Relaxed structures from a DFT study of an adlayer of Me-amd on Sc/Si-terminated ScSi(010) (axes c < a < b)

They can include metastable forms and reference structures, such as a clean host or a free molecule. Learned potentials proposed many of the starting structures, and made any amorphous part.

A slab (C20H45N10Sc32Si32), relaxed in rev-vdW-DF2 with the first 32 atoms held:
139
Lattice="10.8048 0 0 -0.896 10.7675 0 0 0 27.5" pbc="T T F"
Sc 0.619 0.673 6
Sc 6.022 0.673 6
Sc 3.096 3.365 6
Sc 8.499 3.365 6
Sc 0.171 6.057 6
Sc 5.574 6.057 6
Sc 2.648 8.749 6
Sc 8.051 8.749 6
Si 3.321 0.673 6.562
Si 8.723 0.673 6.562
Si 0.395 3.365 6.562
Si 5.798 3.365 6.562
Si 2.873 6.057 6.562
Si 8.275 6.057 6.562
Si -0.053 8.749 6.562
Si 5.35 8.749 6.562
Si 4.559 2.019 8.182
Si 9.961 2.019 8.182
Si 1.634 4.711 8.182
Si 7.036 4.711 8.182
Si 4.111 7.403 8.182
Si 9.514 7.403 8.182
Si 1.186 10.095 8.182
Si 6.588 10.095 8.182
Sc 1.858 2.019 8.744
Sc 7.26 2.019 8.744
Sc 4.335 4.711 8.744
Sc 9.738 4.711 8.744
Sc 1.41 7.403 8.744
Sc 6.812 7.403 8.744
Sc 3.887 10.095 8.744
Sc 9.289 10.095 8.744
Sc 1.604 4.708 10.921
Sc 7.028 4.692 10.932
Sc 4.121 7.4 10.911
Sc 9.53 7.419 10.929
Sc 6.606 10.109 10.94
Sc 4.542 1.991 10.96
Sc 9.952 2.034 10.956
Sc 1.213 10.112 10.955
Si 1.831 2.023 11.497
Si 4.311 4.703 11.462
Si 9.724 4.706 11.515
Si 1.429 7.406 11.499
Si 6.825 7.409 11.495
Si 3.908 10.079 11.495
Si 9.31 10.127 11.502
Si 7.261 2.011 11.575
Si 3.056 3.367 13.014
Si 5.54 6.026 13.05
Si 6 0.623 13.126
Si 0.616 0.718 13.115
Si 0.146 6.077 13.073
Si 2.717 8.726 13.078
Si 8.103 8.791 13.077
Si 8.514 3.38 13.166
Sc 5.665 3.357 13.726
Sc 2.833 6.008 13.699
Sc 8.212 6.106 13.684
Sc 5.458 8.682 13.725
Sc 0.034 8.783 13.692
Sc 0.441 3.493 13.929
Sc 3.308 0.62 14.045
Sc 8.76 0.648 13.974
H 7.048 1.72 15.182
H 9.717 7.886 15.298
H 4.077 6.835 15.508
N 2.766 2.003 15.683
N 4.726 3.201 15.667
H 6.441 4.409 15.662
N 7.697 6.516 15.738
N 6.159 8.219 15.7
N 0.689 8.965 15.694
H 9.152 5.04 15.827
N 2.316 5.721 15.777
H 4.826 9.822 15.761
H 1.33 0.479 15.896
H 0.675 2.061 16.005
N 0.553 4.269 16.146
C -0.368 8.082 16.137
N 8.675 0.836 16.181
C 7.56 1.768 16.166
N 2.545 10.255 16.169
C 1.558 1.476 16.282
C 3.613 2.803 16.311
H 7.85 2.82 16.317
C 5.614 4.118 16.348
C 3.273 6.69 16.269
H 0.003 7.092 16.428
C 6.922 7.378 16.389
C 8.513 5.619 16.516
H 2.842 7.682 16.451
C 5.422 9.196 16.455
H 5.145 5.073 16.625
C 1.416 5.181 16.6
C 1.581 9.434 16.572
H 9.797 2.983 16.688
H 4.937 0.794 16.837
H 6.764 1.51 16.886
H 9.777 8.557 16.884
H 6.077 9.879 17.02
H 7.931 4.894 17.112
H 4.7 8.732 17.146
C -0.283 3.647 17.173
H 6.092 3.689 17.247
H 9.191 6.148 17.204
H 3.822 6.368 17.174
C 4.175 0.128 17.254
H 1.577 1.406 17.384
C 9.073 0.53 17.46
N 8.928 10.263 17.72
C 3.464 3.222 17.753
H 9.972 4.364 17.798
H 3.514 0.73 17.897
H 0.299 3.02 17.871
H 3.547 4.309 17.863
C 6.886 7.432 17.899
H 3.785 10.19 17.932
C 1.451 9.103 18.043
C 1.348 5.598 18.061
H 2.518 2.898 18.197
H 0.691 8.343 18.229
H 7.257 8.413 18.233
H 8.267 2.41 18.307
H 4.287 2.787 18.345
H 0.386 6.089 18.272
H 2.142 6.297 18.337
H 5.85 7.335 18.263
H 7.487 6.653 18.375
H 2.406 8.751 18.462
C 8.582 1.408 18.615
H 1.171 10.007 18.605
H 1.403 4.731 18.732
H 7.724 0.935 19.126
C 9.212 9.969 19.109
H 9.654 8.964 19.184
H 9.376 1.521 19.367
H -0.866 10.67 19.572
H 8.316 9.971 19.763
